Relaxed crystal structures

TiS2 (Fd-3m), relaxed in r2SCANh:
{"group": "Fd-3m", "origin": 2, "cell": {"a": 9.808}, "sites": [["Ti", "16c", 0, 0, 0], ["S", "32e", 0.2471, 0.2471, 0.2471]]}

Ti15MoS32 (R-3m), relaxed in r2SCANh:
{"group": "R-3m", "cell": {"a": 13.892, "c": 16.977}, "sites": [["Ti", "9d", 0.5, 0, 0.5], ["Ti", "18f", 0.2499, 0, 0], ["Ti", "18h", 0.0837, 0.9163, 0.6656], ["Mo", "3b", 0, 0, 0.5], ["S", "6c", 0, 0, 0.2547], ["S", "18h", 0.082, 0.918, 0.4152], ["S", "18h", 0.0853, 0.9147, 0.9177], ["S", "18h", 0.1664, 0.8336, 0.0808], ["S", "36i", 0.0045, 0.2522, 0.7488]]}

Ti15OsS32 (C2/m), relaxed in r2SCANh:
{"group": "C2/m", "cell": {"a": 13.749, "b": 13.921, "c": 9.8, "beta": 90.35}, "sites": [["Ti", "2a", 0, 0, 0], ["Ti", "4f", 0.25, 0.25, 0.5], ["Ti", "4h", 0, 0.2447, 0.5], ["Ti", "4i", 0.2655, 0, 0.0012], ["Ti", "8j", 0.1227, 0.3723, 0.2528], ["Ti", "8j", 0.1264, 0.1234, 0.2429], ["Os", "2b", 0, 0.5, 0], ["S", "4i", 0.0029, 0, 0.2468], ["S", "4i", 0.2488, 0, 0.2512], ["S", "4i", 0.2558, 0, 0.7586], ["S", "4i", 0.4996, 0, 0.7571], ["S", "8j", 0.0015, 0.2495, 0.2524], ["S", "8j", 0.121, 0.3749, 0.001], ["S", "8j", 0.1253, 0.1277, 0.4971], ["S", "8j", 0.1248, 0.372, 0.4956], ["S", "8j", 0.1266, 0.1208, 0.0033], ["S", "8j", 0.2474, 0.2505, 0.2527]]}

CrTi15S32 (R-3m), relaxed in r2SCANh:
{"group": "R-3m", "cell": {"a": 13.858, "c": 16.894}, "sites": [["Cr", "3a", 0, 0, 0], ["Ti", "9e", 0.5, 0, 0], ["Ti", "18g", 0.2512, 0, 0.5], ["Ti", "18h", 0.0823, 0.9177, 0.1641], ["S", "6c", 0, 0, 0.2469], ["S", "18h", 0.0815, 0.9185, 0.9163], ["S", "18h", 0.0852, 0.9148, 0.4177], ["S", "18h", 0.1664, 0.8336, 0.5813], ["S", "36i", 0.0037, 0.2516, 0.2491]]}

Ti15WS32 (R-3m), relaxed in r2SCANh:
{"group": "R-3m", "cell": {"a": 13.873, "c": 16.873}, "sites": [["Ti", "9d", 0.5, 0, 0.5], ["Ti", "18f", 0.2495, 0, 0], ["Ti", "18h", 0.0841, 0.9159, 0.6663], ["W", "3b", 0, 0, 0.5], ["S", "6c", 0, 0, 0.2548], ["S", "18h", 0.0818, 0.9182, 0.4177], ["S", "18h", 0.0852, 0.9148, 0.9175], ["S", "18h", 0.1666, 0.8334, 0.0813], ["S", "36i", 0.0039, 0.2517, 0.7487]]}

Ti15VS32 (C2/m), relaxed in r2SCANh:
{"group": "C2/m", "cell": {"a": 13.851, "b": 13.88, "c": 9.805, "beta": 90.09}, "sites": [["Ti", "2a", 0, 0, 0], ["Ti", "4f", 0.25, 0.25, 0.5], ["Ti", "4h", 0, 0.2469, 0.5], ["Ti", "4i", 0.2541, 0, 0.9949], ["Ti", "8j", 0.122, 0.3738, 0.2528], ["Ti", "8j", 0.1268, 0.1237, 0.2469], ["V", "2b", 0, 0.5, 0], ["S", "4i", 0.0033, 0, 0.2465], ["S", "4i", 0.247, 0, 0.2489], ["S", "4i", 0.2535, 0, 0.7542], ["S", "4i", 0.4976, 0, 0.7548], ["S", "8j", 0.0024, 0.2501, 0.2527], ["S", "8j", 0.1226, 0.3801, 0.0017], ["S", "8j", 0.1254, 0.1222, 0.0031], ["S", "8j", 0.1249, 0.1281, 0.4977], ["S", "8j", 0.1251, 0.3722, 0.4964], ["S", "8j", 0.2467, 0.2503, 0.2529]]}

Ti15RuS32 (R-3m), relaxed in r2SCANh:
{"group": "R-3m", "cell": {"a": 13.872, "c": 16.773}, "sites": [["Ti", "9d", 0.5, 0, 0.5], ["Ti", "18f", 0.2515, 0, 0], ["Ti", "18h", 0.0823, 0.9177, 0.6604], ["Ru", "3b", 0, 0, 0.5], ["S", "6c", 0, 0, 0.2564], ["S", "18h", 0.0826, 0.9174, 0.4184], ["S", "18h", 0.0852, 0.9148, 0.9175], ["S", "18h", 0.1659, 0.8341, 0.0828], ["S", "36i", 0.0041, 0.2511, 0.7483]]}

Ti15SnS32 (R-3m), relaxed in r2SCANh:
{"group": "R-3m", "cell": {"a": 13.89, "c": 17.199}, "sites": [["Ti", "9d", 0.5, 0, 0.5], ["Ti", "18f", 0.2492, 0, 0], ["Ti", "18h", 0.0837, 0.9163, 0.6715], ["Sn", "3b", 0, 0, 0.5], ["S", "6c", 0, 0, 0.25], ["S", "18h", 0.0833, 0.9167, 0.4091], ["S", "18h", 0.0854, 0.9146, 0.9182], ["S", "18h", 0.1659, 0.8341, 0.5885], ["S", "36i", 0.0044, 0.2536, 0.7503]]}

TiS2 (I41md), no spin, relaxed in r2SCANh:
{"group": "I4_1md", "cell": {"a": 6.942, "c": 9.8}, "sites": [["Ti", "8b", 0, 0.244, 0], ["S", "8b", 0, 0.2462, 0.76], ["S", "8b", 0, 0.2588, 0.2554]]}
